Relaxed structures: P63/mmc LiO(0001) on P3221 SiO2(10-10)

6 cells of LiO(0001) on 2 of SiO2(10-10), with [01-10] along [0001]; the film is strained by +4.8% and +0.2% in the plane and −0.1% along its normal. The learned potential PET-MAD placed the film on the substrate, for up to three pairs of terminations. DFT then relaxed up to 6 Å on each side of the interface, with the rest of the substrate held and the rest of the film rigid, and the same atoms of each slab alone.

The interface (60 Li, 120 O and 30 Si atoms), relaxed in r2SCAN+rVV10:
210
Lattice="0 5.3827 0 -9.748 0 0 0 0 53.76" pbc="T T F"
O -8.764 3.945 7.175
O -3.89 3.945 7.175
O -6.995 0.761 7.413
O -2.122 0.761 7.413
Si -8.28 5.165 7.964
Si -3.406 5.165 7.964
Si -5.91 1.584 8.182
Si -1.036 1.584 8.182
O -9.342 1.032 8.271
O -4.468 1.032 8.271
O -6.19 2.802 9.126
O -1.316 2.802 9.126
O -7.778 4.863 9.528
O -2.904 4.863 9.528
Si -7.112 3.586 10.224
Si -2.238 3.586 10.224
O -8.122 2.469 10.799
O -3.248 2.469 10.799
O -6.176 4.16 11.41
O -1.302 4.16 11.41
O -5.216 1.18 11.933
O -0.342 1.18 11.933
Si -8.619 1.802 12.178
Si -3.745 1.802 12.178
Si -6.179 0 12.479
Si -1.305 0 12.479
O -7.656 0.604 12.705
O -2.782 0.604 12.705
O -8.641 2.984 13.273
O -3.767 2.984 13.273
O -5.636 4.779 13.871
O -0.762 4.779 13.871
Si -9.575 3.588 14.44
Si -4.701 3.588 14.44
O -5.636 2.398 15.008
O -0.762 2.398 15.008
O -8.641 4.193 15.606
O -3.767 4.193 15.606
O -7.656 1.19 16.174
O -2.782 1.19 16.174
Si -6.179 1.794 16.4
Si -1.305 1.794 16.4
Si -8.616 0 16.7
Si -3.742 0 16.7
O -5.219 0.604 16.926
O -0.345 0.604 16.926
O -6.204 2.984 17.494
O -1.33 2.984 17.494
O -8.073 4.779 18.092
O -3.199 4.779 18.092
Si -7.138 3.588 18.661
Si -2.264 3.588 18.661
O -8.073 2.398 19.229
O -3.199 2.398 19.229
O -6.204 4.193 19.827
O -1.33 4.193 19.827
O -5.219 1.19 20.395
O -0.345 1.19 20.395
Si -8.616 1.794 20.621
Si -3.742 1.794 20.621
Si -6.179 0 20.921
Si -1.305 0 20.921
O -7.656 0.604 21.147
O -2.782 0.604 21.147
O -8.641 2.984 21.715
O -3.767 2.984 21.715
O -5.634 4.768 22.311
O -0.774 4.773 22.315
Si -9.609 3.557 22.861
Si -4.727 3.559 22.889
O -0.797 2.327 23.335
O -5.671 2.393 23.491
O -8.717 4.112 24.078
O -3.822 4.137 24.097
O -2.787 1.114 24.523
O -7.638 1.072 24.55
Si -1.337 1.776 24.747
Si -6.231 1.784 24.887
Si -8.649 5.338 25.124
Si -3.758 5.368 25.131
O -5.195 0.647 25.433
O -0.356 0.64 25.36
O -1.435 3.029 25.753
O -6.373 2.92 26.024
O -8.213 4.782 26.568
O -3.2 4.815 26.572
Si -2.303 3.486 27.038
Si -7.458 3.429 27.202
O -8.501 2.315 27.588
O -3.253 2.373 27.628
Li -9.226 0.666 27.783
Li -3.772 0.646 28.061
Li -4.994 2.991 28.109
O -1.246 4.135 28.141
O -6.559 3.956 28.421
O -5.455 1.22 29.214
O -1.102 3.255 29.338
Li -2.656 2.201 29.535
Li -9.058 2.593 29.462
O -2.819 0.303 29.74
O -9.128 0.67 29.731
Li -7.588 4.886 29.814
Li -1.047 5.075 29.821
Li -6.566 2.706 29.936
O -4.232 3.182 29.926
Li -4.589 5.084 30.19
O -5.989 0.939 30.464
O -7.947 3.379 30.933
O -9.684 0.554 31.095
O -3.106 0.572 31.149
O -4.804 3.338 31.169
Li -8.271 1.729 31.866
Li -9.206 4.236 31.994
Li -4.629 1.546 32.115
Li -6.591 3.948 32.142
Li -1.456 1.253 32.151
Li -3.177 4.244 32.283
O -9.618 2.39 33.273
O -6.292 2.373 33.283
O -3.068 2.394 33.269
O -7.911 5.067 33.282
O -4.681 5.097 33.282
O -1.497 5.053 33.28
Li -9.568 0.568 34.028
Li -6.318 0.568 34.028
Li -3.069 0.568 34.028
Li -7.943 3.259 34.028
Li -4.694 3.259 34.028
Li -1.444 3.259 34.028
O -9.567 2.376 34.799
O -6.318 2.376 34.799
O -3.069 2.376 34.799
O -7.943 5.067 34.799
O -4.693 5.067 34.799
O -1.444 5.067 34.799
Li -7.942 1.457 35.917
Li -4.693 1.457 35.917
Li -1.444 1.457 35.917
Li -9.567 4.148 35.917
Li -6.318 4.148 35.917
Li -3.068 4.148 35.917
O -9.567 0.539 37.035
O -6.317 0.539 37.035
O -3.068 0.539 37.035
O -7.942 3.23 37.035
O -4.693 3.23 37.035
O -1.443 3.23 37.035
Li -9.567 2.347 37.806
Li -6.318 2.347 37.806
Li -3.068 2.347 37.806
Li -7.942 5.038 37.806
Li -4.693 5.038 37.806
Li -1.444 5.038 37.806
O -9.567 0.539 38.577
O -6.318 0.539 38.577
O -3.069 0.539 38.577
O -7.943 3.23 38.577
O -4.693 3.23 38.577
O -1.444 3.23 38.577
Li -7.942 1.457 39.695
Li -4.693 1.457 39.695
Li -1.444 1.457 39.695
Li -9.567 4.149 39.695
Li -6.318 4.149 39.695
Li -3.068 4.149 39.695
O -9.567 2.376 40.813
O -6.318 2.376 40.813
O -3.068 2.376 40.813
O -7.942 5.067 40.813
O -4.693 5.067 40.813
O -1.444 5.067 40.813
Li -9.568 0.568 41.584
Li -6.318 0.568 41.584
Li -3.069 0.568 41.584
Li -7.943 3.259 41.584
Li -4.694 3.259 41.584
Li -1.444 3.259 41.584
O -9.567 2.376 42.355
O -6.318 2.376 42.355
O -3.069 2.376 42.355
O -7.943 5.067 42.355
O -4.693 5.067 42.355
O -1.444 5.067 42.355
Li -7.946 1.46 43.445
Li -4.697 1.46 43.445
Li -1.447 1.46 43.445
Li -9.567 4.13 43.475
Li -6.318 4.13 43.475
Li -3.069 4.13 43.475
O -9.567 0.508 44.484
O -6.318 0.508 44.484
O -3.068 0.508 44.484
O -7.943 3.256 44.644
O -4.693 3.256 44.644
O -1.444 3.256 44.644
Li -7.94 5.144 45.288
Li -4.691 5.144 45.288
Li -1.441 5.144 45.288
Li -9.572 2.197 45.463
Li -6.323 2.197 45.463
Li -3.073 2.197 45.463
O -9.564 0.423 46.009
O -6.315 0.423 46.009
O -3.066 0.423 46.009
O -7.938 3.259 46.172
O -4.689 3.259 46.172
O -1.44 3.259 46.172
Li -9.565 4.111 46.705
Li -6.316 4.111 46.705
Li -3.067 4.111 46.705

The strained slab of P63/mmc LiO(0001) alone (60 Li and 60 O atoms), relaxed in r2SCAN+rVV10:
120
Lattice="0 5.3827 0 -9.748 0 0 0 0 32" pbc="T T F"
Li -7.98 1.285 7.069
Li -4.731 1.285 7.069
Li -1.481 1.285 7.068
O -9.605 0.428 7.598
O -6.356 0.428 7.598
O -3.106 0.428 7.598
O -7.98 2.98 7.786
O -4.731 2.98 7.786
O -1.482 2.98 7.786
Li -7.982 4.752 8.329
Li -4.732 4.752 8.329
Li -1.483 4.752 8.329
Li -9.605 2.323 8.519
Li -6.356 2.323 8.519
Li -3.107 2.323 8.519
O -9.607 0.434 9.125
O -6.358 0.435 9.126
O -3.108 0.434 9.125
O -7.982 3.078 9.307
O -4.732 3.078 9.307
O -1.483 3.078 9.307
Li -7.982 1.315 10.325
Li -4.734 1.315 10.326
Li -1.484 1.315 10.326
Li -9.608 4.032 10.36
Li -6.359 4.032 10.36
Li -3.109 4.032 10.36
O -9.607 2.249 11.461
O -6.358 2.249 11.461
O -3.109 2.249 11.461
O -7.983 4.943 11.456
O -4.733 4.943 11.456
O -1.484 4.943 11.456
Li -9.608 0.437 12.217
Li -6.358 0.437 12.217
Li -3.109 0.437 12.217
Li -7.983 3.128 12.217
Li -4.734 3.128 12.217
Li -1.484 3.128 12.217
O -9.607 2.245 12.988
O -6.358 2.245 12.988
O -3.109 2.245 12.988
O -7.983 4.937 12.988
O -4.733 4.937 12.988
O -1.484 4.937 12.988
Li -7.983 1.327 14.106
Li -4.733 1.327 14.106
Li -1.484 1.327 14.106
Li -9.607 4.018 14.106
Li -6.358 4.018 14.106
Li -3.109 4.018 14.106
O -9.607 0.408 15.224
O -6.357 0.408 15.224
O -3.108 0.408 15.224
O -7.982 3.099 15.224
O -4.733 3.099 15.224
O -1.483 3.099 15.224
Li -9.607 2.216 15.995
Li -6.358 2.216 15.995
Li -3.109 2.216 15.995
Li -7.983 4.907 15.995
Li -4.733 4.907 15.995
Li -1.484 4.907 15.995
O -9.607 0.408 16.766
O -6.358 0.408 16.766
O -3.109 0.408 16.766
O -7.983 3.1 16.766
O -4.733 3.1 16.766
O -1.484 3.1 16.766
Li -7.983 1.327 17.884
Li -4.733 1.327 17.884
Li -1.484 1.327 17.884
Li -9.607 4.018 17.884
Li -6.358 4.018 17.884
Li -3.109 4.018 17.884
O -9.607 2.245 19.002
O -6.358 2.245 19.002
O -3.108 2.245 19.002
O -7.982 4.937 19.002
O -4.733 4.937 19.002
O -1.484 4.937 19.002
Li -9.608 0.437 19.773
Li -6.358 0.437 19.773
Li -3.109 0.437 19.773
Li -7.983 3.128 19.773
Li -4.734 3.128 19.773
Li -1.484 3.128 19.773
O -9.607 2.245 20.544
O -6.358 2.245 20.544
O -3.109 2.245 20.544
O -7.983 4.937 20.544
O -4.733 4.937 20.544
O -1.484 4.937 20.544
Li -7.986 1.33 21.635
Li -4.737 1.33 21.635
Li -1.488 1.33 21.635
Li -9.607 3.999 21.665
Li -6.358 3.999 21.665
Li -3.109 3.999 21.665
O -9.607 0.377 22.674
O -6.358 0.377 22.674
O -3.108 0.377 22.674
O -7.983 3.126 22.834
O -4.733 3.126 22.834
O -1.484 3.126 22.834
Li -7.98 5.013 23.478
Li -4.731 5.013 23.478
Li -1.482 5.013 23.478
Li -9.612 2.066 23.653
Li -6.363 2.066 23.653
Li -3.113 2.066 23.653
O -9.605 0.293 24.198
O -6.355 0.293 24.198
O -3.106 0.293 24.198
O -7.978 3.128 24.362
O -4.729 3.128 24.362
O -1.48 3.128 24.362
Li -9.605 3.98 24.894
Li -6.356 3.98 24.894
Li -3.107 3.98 24.894

The interface (60 Li, 120 O and 30 Si atoms), relaxed in r2SCAN+rVV10:
210
Lattice="0 5.3827 0 -9.748 0 0 0 0 53.76" pbc="T T F"
O -5.275 4.505 6.626
O -0.401 4.505 6.626
Si -4.905 3.753 7.878
Si -0.031 3.753 7.878
O -5.613 2.419 8.42
O -0.739 2.419 8.42
O -8.673 4.196 8.973
O -3.799 4.196 8.973
O -7.62 1.178 9.564
O -2.746 1.178 9.564
Si -6.153 1.794 9.809
Si -1.279 1.794 9.809
Si -8.588 5.38 10.085
Si -3.714 5.38 10.085
O -5.193 0.599 10.316
O -0.319 0.599 10.316
O -6.186 2.972 10.912
O -1.312 2.972 10.912
O -8.052 4.76 11.469
O -3.178 4.76 11.469
Si -7.129 3.579 12.072
Si -2.255 3.579 12.072
O -8.072 2.396 12.636
O -3.198 2.396 12.636
O -6.204 4.193 13.237
O -1.33 4.193 13.237
O -5.219 1.19 13.805
O -0.345 1.19 13.805
Si -8.616 1.794 14.031
Si -3.742 1.794 14.031
Si -6.179 0 14.331
Si -1.305 0 14.331
O -7.656 0.604 14.557
O -2.782 0.604 14.557
O -8.641 2.984 15.125
O -3.767 2.984 15.125
O -5.636 4.779 15.723
O -0.762 4.779 15.723
Si -9.575 3.588 16.291
Si -4.701 3.588 16.291
O -5.636 2.398 16.86
O -0.762 2.398 16.86
O -8.641 4.193 17.458
O -3.767 4.193 17.458
O -7.656 1.19 18.026
O -2.782 1.19 18.026
Si -6.179 1.794 18.252
Si -1.305 1.794 18.252
Si -8.616 0 18.552
Si -3.742 0 18.552
O -5.219 0.604 18.778
O -0.345 0.604 18.778
O -6.204 2.984 19.346
O -1.33 2.984 19.346
O -8.073 4.779 19.944
O -3.199 4.779 19.944
Si -7.138 3.588 20.512
Si -2.264 3.588 20.512
O -8.073 2.398 21.081
O -3.199 2.398 21.081
O -6.204 4.193 21.679
O -1.33 4.193 21.679
O -5.219 1.19 22.247
O -0.345 1.19 22.247
Si -8.616 1.794 22.473
Si -3.742 1.794 22.473
Si -6.153 5.34 22.811
Si -1.327 5.36 22.77
O -7.641 0.631 23.049
O -2.748 0.652 23.052
O -3.766 3.161 23.397
O -8.546 3.047 23.534
O -5.797 4.531 24.163
O -0.854 4.611 24.151
Si -9.384 3.729 24.71
Si -4.66 3.494 24.819
O -4.678 1.754 24.991
O -3.626 4.613 25.545
O -0.001 2.257 25.567
O -8.628 4.809 25.676
Si -3.923 0.742 25.99
Si -8.799 0.906 26.312
O -2.508 1.4 26.436
O -5.588 3.432 26.437
O -7.395 1.505 26.679
Si -1.192 2.106 26.971
O -4.949 0.856 27.306
Si -5.997 2.119 27.257
O -0.163 0.904 27.485
O -1.238 3.548 27.518
Li -5.675 4.635 28.202
O -6.198 2.834 28.736
Li -9.673 4.274 28.736
Li -2.561 4.165 28.754
O -7.755 5.192 29.505
O -2.835 2.525 29.688
O -9.382 2.636 29.715
O -4.424 5.089 29.651
O -1.247 5.177 29.771
Li -9.338 0.832 30.073
O -6.11 2.357 30.136
Li -2.865 0.735 30.208
Li -7.752 3.377 30.153
Li -6.111 0.481 30.258
Li -4.431 3.272 30.291
Li -1.248 3.241 30.493
O -7.723 5.132 31.039
O -2.921 2.411 31.203
O -9.332 2.466 31.221
O -4.556 5.034 31.163
O -1.307 5.056 31.27
Li -7.979 1.432 32.248
Li -9.4 4.215 32.196
Li -2.874 4.18 32.237
Li -4.284 1.38 32.311
Li -1.238 1.428 32.267
Li -6.143 4.302 32.296
O -9.369 0.549 33.397
O -2.858 0.541 33.402
O -6.106 0.563 33.384
O -7.728 3.247 33.381
O -4.5 3.236 33.384
O -1.247 3.232 33.399
Li -9.364 2.367 34.15
Li -6.115 2.367 34.15
Li -2.866 2.367 34.15
Li -7.74 5.058 34.15
Li -4.49 5.058 34.15
Li -1.241 5.058 34.15
O -9.364 0.559 34.921
O -6.115 0.559 34.921
O -2.866 0.559 34.921
O -7.74 3.25 34.921
O -4.49 3.25 34.921
O -1.241 3.25 34.921
Li -7.739 1.478 36.039
Li -4.49 1.478 36.039
Li -1.241 1.478 36.039
Li -9.364 4.169 36.039
Li -6.115 4.169 36.039
Li -2.865 4.169 36.039
O -9.364 2.396 37.157
O -6.114 2.396 37.157
O -2.865 2.396 37.157
O -7.739 5.087 37.157
O -4.489 5.087 37.157
O -1.24 5.087 37.157
Li -9.364 0.588 37.928
Li -6.115 0.588 37.928
Li -2.865 0.588 37.928
Li -7.739 3.279 37.928
Li -4.49 3.279 37.928
Li -1.241 3.279 37.928
O -9.364 2.396 38.699
O -6.115 2.396 38.699
O -2.865 2.396 38.699
O -7.739 5.087 38.699
O -4.49 5.087 38.699
O -1.241 5.087 38.699
Li -7.739 1.477 39.817
Li -4.49 1.477 39.817
Li -1.241 1.477 39.817
Li -9.364 4.169 39.817
Li -6.115 4.169 39.817
Li -2.865 4.169 39.817
O -9.364 0.559 40.935
O -6.115 0.559 40.935
O -2.865 0.559 40.935
O -7.739 3.25 40.935
O -4.49 3.25 40.935
O -1.241 3.25 40.935
Li -9.364 2.367 41.706
Li -6.115 2.367 41.706
Li -2.866 2.367 41.706
Li -7.74 5.058 41.706
Li -4.49 5.058 41.706
Li -1.241 5.058 41.706
O -9.364 0.559 42.477
O -6.115 0.559 42.477
O -2.866 0.559 42.477
O -7.74 3.25 42.477
O -4.49 3.25 42.477
O -1.241 3.25 42.477
Li -7.74 1.496 43.598
Li -4.49 1.496 43.598
Li -1.241 1.496 43.598
Li -9.368 4.166 43.568
Li -6.118 4.166 43.568
Li -2.869 4.166 43.568
O -7.739 5.118 44.606
O -4.49 5.118 44.606
O -1.241 5.118 44.606
O -9.364 2.37 44.767
O -6.115 2.37 44.767
O -2.865 2.37 44.767
Li -9.362 0.482 45.41
Li -6.112 0.482 45.41
Li -2.863 0.482 45.41
Li -7.744 3.429 45.586
Li -4.495 3.429 45.586
Li -1.246 3.429 45.586
O -7.737 5.203 46.131
O -4.487 5.203 46.131
O -1.238 5.203 46.131
O -9.36 2.367 46.295
O -6.11 2.367 46.295
O -2.861 2.367 46.295
Li -7.738 1.515 46.827
Li -4.488 1.515 46.827
Li -1.239 1.515 46.827
